Relaxed surfaces of Cd2LiAlTe4 (I-4)

Miller indices refer to the conventional cell with roughly a = 6.4 Å, c = 12.7 Å. A slab's termination, or an adsorbate's site, needn't be the most stable one. Unless it was free, the lattice is the bulk crystal's, which may come from another functional.

A (102) slab (5 Al, 10 Cd, 5 Li and 20 Te atoms), relaxed in r2SCAN with the first 8 atoms held:
40
Lattice="6.3622 0 0 0 18.0495 0 0 0 23.6045" pbc="T T F"
Te 1.45 0.054 11.723
Te 1.641 4.675 11.702
Cd 3.181 2.297 11.78
Al 3.181 6.809 11.78
Te 1.731 9.008 11.794
Li 3.181 11.322 11.78
Cd 3.181 15.834 11.78
Te 1.54 13.501 11.902
Te 1.446 4.54 6.852
Te 1.533 9.17 7.104
Te 1.63 13.412 7.095
Te 1.283 18.04 7.236
Li 2.847 15.848 7.553
Cd 2.709 2.307 7.827
Cd 2.734 6.708 7.808
Al 2.733 11.294 7.906
Li 0.153 4.502 9.283
Cd 0.089 13.678 9.445
Te 4.793 15.943 9.44
Al 0.011 0.016 9.471
Cd 6.358 9.003 9.533
Te 4.714 11.346 9.519
Te 4.937 2.244 9.558
Te 4.776 6.669 9.681
Te 4.89 11.39 13.906
Te 4.621 6.867 13.993
Al 6.334 13.568 14.042
Te 4.966 15.824 13.999
Te 4.754 2.234 14.142
Cd 0.021 4.656 14.076
Li 0.106 0.07 14.187
Cd 0.161 8.997 14.224
Al 2.714 2.326 15.7
Cd 2.76 11.242 15.711
Cd 2.766 15.894 15.668
Li 2.819 6.794 16.04
Te 1.304 13.614 16.298
Te 1.612 0.193 16.544
Te 1.505 4.405 16.475
Te 1.465 9.049 16.657

A (102) slab (10 Al, 20 Cd, 10 Li and 40 Te atoms), relaxed in r2SCAN with the first 32 atoms held:
80
Lattice="6.3622 0 0 0 36.0989 0 0 0 25.6607" pbc="T T F"
Te 4.631 6.836 11.523
Te 4.822 11.457 11.502
Te 4.631 24.886 11.523
Te 4.822 29.506 11.502
Li 0 0.054 11.58
Cd 0 4.567 11.58
Cd 0 9.079 11.58
Al 0 13.591 11.58
Te 4.913 15.79 11.594
Li 0 18.104 11.58
Cd 0 22.616 11.58
Cd 0 27.128 11.58
Al 0 31.641 11.58
Te 4.913 33.839 11.594
Te 4.721 2.233 11.702
Te 4.721 20.283 11.702
Te 1.641 0.189 13.759
Al 3.181 2.324 13.837
Li 3.181 6.836 13.837
Cd 3.181 11.349 13.837
Te 1.45 13.618 13.779
Cd 3.181 15.861 13.837
Te 1.641 18.239 13.759
Al 3.181 20.373 13.837
Li 3.181 24.886 13.837
Cd 3.181 29.398 13.837
Te 1.45 31.668 13.779
Cd 3.181 33.911 13.837
Te 1.731 4.523 13.85
Te 1.731 22.572 13.85
Te 1.54 9.015 13.958
Te 1.54 27.065 13.958
Te 4.696 8.511 7.935
Te 1.125 8.862 8.88
Te 1.294 0.099 9.089
Te 1.6 4.795 9.076
Te 1.281 18.092 9.066
Te 1.475 22.738 9.116
Te 1.541 27.016 9.189
Te 1.286 13.505 9.332
Te 1.267 31.606 9.334
Al 3.104 6.921 9.406
Li 3.007 11.375 9.416
Li 2.83 29.424 9.666
Cd 2.659 2.312 9.821
Cd 2.634 15.865 9.913
Cd 2.638 20.267 9.875
Al 2.651 24.878 9.899
Cd 2.624 33.962 9.917
Te 4.771 6.845 16.049
Te 4.63 20.41 16.043
Te 4.89 24.974 15.968
Cd 6.348 0.205 16.112
Te 4.692 2.497 16.064
Al 6.259 8.995 16.102
Te 4.938 11.284 16.076
Cd 0.026 18.179 16.143
Al 6.334 27.154 16.103
Te 4.956 29.416 16.068
Li 0.093 13.573 16.238
Te 4.754 15.757 16.192
Li 0.099 31.719 16.228
Te 4.745 33.896 16.209
Cd 0.145 22.56 16.267
Cd 0.287 4.676 16.375
Cd 2.259 6.265 17.486
Li 2.534 2.487 17.687
Cd 2.719 11.236 17.735
Cd 2.747 29.528 17.734
Al 2.708 15.802 17.753
Cd 2.746 24.824 17.765
Al 2.702 34.049 17.755
Li 2.808 20.32 18.08
Te 1.283 8.928 18.317
Te 1.315 27.219 18.356
Te 1.506 0.059 18.519
Te 1.517 17.902 18.534
Te 1.616 13.653 18.578
Te 1.599 31.907 18.588
Te 1.47 22.608 18.691

A (110) slab (3 Al, 6 Cd, 3 Li and 12 Te atoms), relaxed in r2SCAN with the first 8 atoms held:
24
Lattice="7.8235 0 0 -2.6496 7.3612 0 0 0 25.8263" pbc="T T F"
Te -1.393 6.312 11.689
Cd 3.912 0 11.753
Te 3.999 2.853 11.817
Al -1.325 3.681 11.753
Te -0.004 2.831 13.867
Cd 0 0 14.002
Li 2.587 3.681 14.002
Te 2.509 6.407 14.137
Te -1.267 6.582 6.894
Te 3.761 2.695 7.04
Al 3.543 0.224 7.79
Cd 6.181 3.978 7.819
Te 2.636 6.522 9.314
Li -2.507 7.294 9.355
Cd 2.591 3.672 9.527
Te -0.056 2.671 9.643
Te 3.87 2.655 16.135
Te -1.211 6.482 16.244
Al 3.919 0.029 16.317
Cd -1.271 3.596 16.472
Cd 2.097 3.898 17.963
Li 7.657 0.206 18.178
Te 2.471 6.599 18.431
Te -0.197 2.783 18.86

A (103) slab (3 Al, 6 Cd, 3 Li and 12 Te atoms), relaxed in r2SCAN with the first 10 atoms held:
24
Lattice="6.3622 0 0 -3.1811 11.491 0 0 0 24.5707" pbc="T T F"
Te 1.731 7.501 10.293
Li 3.181 9.772 10.734
Te 4.721 0.394 11.281
Cd 0 2.706 11.62
Te 4.631 4.943 12.009
Cd 0 7.13 12.506
Te -1.54 9.477 12.896
Al 3.181 0.064 13.392
Te 1.731 2.217 13.837
Li 3.181 4.488 14.278
Te 4.342 5.818 7.545
Li -0.035 4.136 7.572
Te -1.942 10.217 8.18
Cd -0.538 7.922 8.688
Te 1.66 3.213 9.348
Cd 2.685 0.57 9.456
Al 3.197 5.328 9.825
Te 1.564 6.645 14.783
Cd 3.195 9.056 15.296
Cd -0.507 2.031 15.501
Te 1.273 11.146 15.646
Al -0.533 6.486 16.303
Te 4.687 4.228 16.639
Te -1.548 8.444 17.466
